Relaxed structures: Pm-3m YMg(110) on Pm-3m BaSnO3(100)

5 cells of YMg(110) on 6 of BaSnO3(100), with [1-1-2] along [012]; the film is strained by +2.9% and −3.0% in the plane and +0.6% along its normal. The learned potential PET-MAD placed the film on the substrate, for up to three pairs of terminations. DFT then relaxed up to 6 Å on each side of the interface, with the rest of the substrate held and the rest of the film rigid, and the same atoms of each slab alone.

The interface (30 Ba, 25 Mg, 90 O, 30 Sn and 25 Y atoms), relaxed in r2SCAN+rVV10:
200
Lattice="4.1233 8.2465 0 -8.2465 8.2465 0 0 0 46.08" pbc="T T F"
O -0.001 2.059 6.982
O -2.059 4.122 6.982
O -4.124 6.182 6.982
Sn -2.063 6.184 7.001
O -0.001 6.182 6.982
Sn 2.06 6.184 7.001
O -6.182 8.245 6.982
O -2.059 8.245 6.982
O 2.064 8.245 6.982
Sn -6.187 10.307 7.001
O -4.124 10.306 6.982
Sn -2.063 10.307 7.001
O -0.001 10.306 6.982
Sn 2.06 10.307 7.001
O -6.182 12.368 6.982
O -2.059 12.368 6.982
O -4.124 14.429 6.982
Sn -2.063 14.43 7.001
O -2.062 2.061 9.027
Ba -0.002 4.12 8.973
O -6.185 6.184 9.027
O -2.062 6.184 9.027
O 2.062 6.184 9.027
Ba -4.125 8.243 8.973
Ba -0.002 8.243 8.973
Ba 4.122 8.243 8.973
O -6.185 10.307 9.027
O -2.062 10.307 9.027
Ba -4.125 12.366 8.973
Ba -0.002 12.366 8.973
Sn -2.061 2.06 11.089
O 0.001 2.061 11.083
O -2.059 4.122 11.084
Sn -6.184 6.183 11.089
O -4.122 6.184 11.083
Sn -2.061 6.183 11.089
O 0.001 6.185 11.083
Sn 2.062 6.183 11.089
O -6.183 8.245 11.084
O -2.059 8.245 11.084
O 2.064 8.245 11.084
Sn -6.184 10.306 11.089
O -4.122 10.308 11.083
Sn -2.061 10.306 11.089
O 0.001 10.308 11.083
O -6.183 12.368 11.084
O -2.059 12.368 11.084
O -4.122 14.431 11.083
Ba 0 0 13.143
O -2.062 2.062 13.143
Ba -4.123 4.123 13.143
Ba 0 4.123 13.143
O -6.185 6.185 13.143
O -2.062 6.185 13.143
O 2.062 6.185 13.143
Ba -4.123 8.246 13.143
Ba 0 8.246 13.143
O -6.185 10.308 13.143
O -2.062 10.308 13.143
Ba -4.123 12.37 13.143
Sn -2.062 2.062 15.205
O 0 2.062 15.205
O -2.062 4.123 15.205
O 2.062 4.123 15.205
Sn -6.185 6.185 15.205
O -4.123 6.185 15.205
Sn -2.062 6.185 15.205
O 0 6.185 15.205
Sn 2.062 6.185 15.205
O -6.185 8.246 15.205
O -2.062 8.246 15.205
O 2.062 8.247 15.205
Sn -6.185 10.308 15.205
O -4.123 10.308 15.205
Sn -2.062 10.308 15.205
O 0 10.308 15.205
O -2.062 12.37 15.205
O -4.123 14.431 15.205
Ba 0 0 17.267
O -2.062 2.062 17.267
Ba -4.123 4.123 17.267
Ba 0 4.123 17.267
O -6.185 6.185 17.267
O -2.062 6.185 17.267
O 2.062 6.185 17.267
Ba -4.123 8.246 17.267
Ba 0 8.246 17.267
O -6.185 10.308 17.267
O -2.062 10.308 17.267
Ba -4.123 12.37 17.267
Sn -2.062 2.062 19.328
O 0 2.062 19.328
O -2.062 4.123 19.328
O 2.062 4.123 19.328
Sn -6.185 6.185 19.328
O -4.123 6.185 19.328
Sn -2.062 6.185 19.328
O 0 6.185 19.328
Sn 2.062 6.185 19.328
O -6.185 8.246 19.328
O -2.062 8.246 19.328
O 2.062 8.247 19.328
Sn -6.185 10.308 19.328
O -4.123 10.308 19.328
Sn -2.062 10.308 19.328
O 0 10.308 19.328
O -2.062 12.37 19.328
O -4.123 14.431 19.328
Ba 0 0 21.341
Ba -4.123 4.124 21.3
Ba 0.008 4.115 21.323
Ba -4.127 8.248 21.318
Ba 0.004 8.246 21.318
Ba -4.131 12.379 21.323
O -2.03 2.038 21.421
O -2.039 6.215 21.41
O 2.059 6.168 21.439
O -6.182 10.326 21.439
O -2.084 10.279 21.41
O -2.092 14.456 21.421
O -2.032 4.105 23.426
O -4.101 6.198 23.427
O -0.02 10.297 23.428
O -2.09 12.39 23.426
Sn -6.186 6.212 23.479
Sn -2.052 6.163 23.457
O -0.021 6.182 23.536
Sn 2.03 6.201 23.509
O 2.034 8.238 23.523
O -6.157 8.257 23.522
Sn -6.152 10.294 23.509
O -4.101 10.313 23.536
Sn -2.07 10.332 23.457
Sn 2.064 10.283 23.479
O 0.026 2.013 23.587
O 2.062 4.124 23.58
O -2.061 8.248 23.597
O -4.148 14.481 23.587
Ba -4.122 4.126 25.162
Ba -0.001 4.038 25.338
Ba -4.062 8.183 25.349
Ba -4.12 12.457 25.338
Ba -0.063 8.312 25.353
Ba 0.001 0 25.463
O -6.064 6.182 25.583
O 1.942 10.314 25.583
O -2.139 5.968 25.699
O 1.858 6.257 25.739
O -5.981 10.238 25.739
O -1.979 10.529 25.697
Mg -5.885 6.298 27.667
Mg 1.769 10.202 27.662
Y -2.348 5.424 27.812
Y -1.767 11.077 27.809
Y 1.439 6.437 27.876
Y -5.563 10.057 27.875
Mg -2.103 8.258 28.606
Mg 0.194 3.525 28.71
Mg -4.317 12.968 28.71
Y 4.121 8.245 28.918
Mg -0.009 12.37 30.717
Mg -0.859 5.797 30.807
Mg -3.28 10.697 30.803
Y -3.856 7.459 30.883
Y -0.285 9.029 30.857
Y -1.302 2.374 31.081
Y 2.054 4.131 31.134
Y -2.842 14.125 31.09
Mg 2.402 7.279 31.164
Mg -6.541 9.229 31.162
Mg 0.405 3.3 33.727
Y -2.481 4.949 33.727
Mg -5.367 6.598 33.727
Y 0.818 6.598 33.727
Mg -2.069 8.248 33.727
Y 4.116 8.248 33.727
Y -4.955 9.897 33.727
Mg 1.23 9.897 33.727
Y -1.656 11.546 33.727
Mg -4.543 13.196 33.727
Mg -0.832 5.776 36.38
Mg 2.467 7.426 36.38
Mg -6.604 9.075 36.38
Mg -3.306 10.724 36.38
Mg -0.007 12.374 36.38
Y -1.25 2.473 36.48
Y 2.049 4.122 36.48
Y -3.724 7.421 36.48
Y -0.425 9.07 36.48
Y -2.899 14.018 36.48
Y -2.478 4.932 39
Y 0.82 6.582 39
Y -4.952 9.88 39
Y -1.654 11.529 39
Y -4.128 16.477 39
Mg 0.413 3.284 39.199
Mg -5.36 6.582 39.199
Mg -2.061 8.232 39.199
Mg 1.237 9.881 39.199
Mg -4.535 13.18 39.199

The strained slab of Pm-3m YMg(110) alone (25 Mg and 25 Y atoms), relaxed in r2SCAN+rVV10:
50
Lattice="4.1233 8.2465 0 -8.2465 8.2465 0 0 0 24" pbc="T T F"
Mg 0.411 3.298 6.486
Mg -5.362 6.597 6.486
Mg -2.064 8.246 6.486
Mg 1.235 9.895 6.486
Mg -4.537 13.194 6.486
Y -0.002 0.001 6.768
Y -2.476 4.948 6.768
Y 0.823 6.598 6.768
Y -4.95 9.897 6.768
Y -1.651 11.546 6.768
Y -1.244 2.484 9.215
Y 2.054 4.134 9.214
Y -3.718 7.432 9.214
Y -0.419 9.081 9.214
Y -2.893 14.029 9.214
Mg -4.131 4.135 9.367
Mg -0.832 5.785 9.367
Mg 2.466 7.434 9.367
Mg -6.605 9.083 9.367
Mg -3.306 10.732 9.367
Y -0.005 0.008 12.007
Mg 0.407 3.307 12.007
Y -2.479 4.956 12.007
Mg -5.365 6.605 12.007
Y 0.819 6.605 12.007
Mg -2.067 8.255 12.007
Y -4.953 9.904 12.007
Mg 1.232 9.904 12.007
Y -1.655 11.553 12.007
Mg -4.541 13.203 12.007
Mg -4.129 4.134 14.659
Mg -0.83 5.783 14.659
Mg 2.469 7.433 14.659
Mg -6.603 9.082 14.659
Mg -3.304 10.731 14.659
Y -1.248 2.48 14.759
Y 2.051 4.129 14.759
Y -3.722 7.428 14.759
Y -0.423 9.077 14.759
Y -2.897 14.025 14.759
Y -2.476 4.939 17.279
Y 0.822 6.588 17.279
Y -4.95 9.887 17.279
Y -1.652 11.536 17.279
Y -4.126 16.484 17.279
Mg 0.414 3.291 17.478
Mg -5.358 6.589 17.478
Mg -2.059 8.239 17.478
Mg 1.239 9.888 17.478
Mg -4.533 13.187 17.478
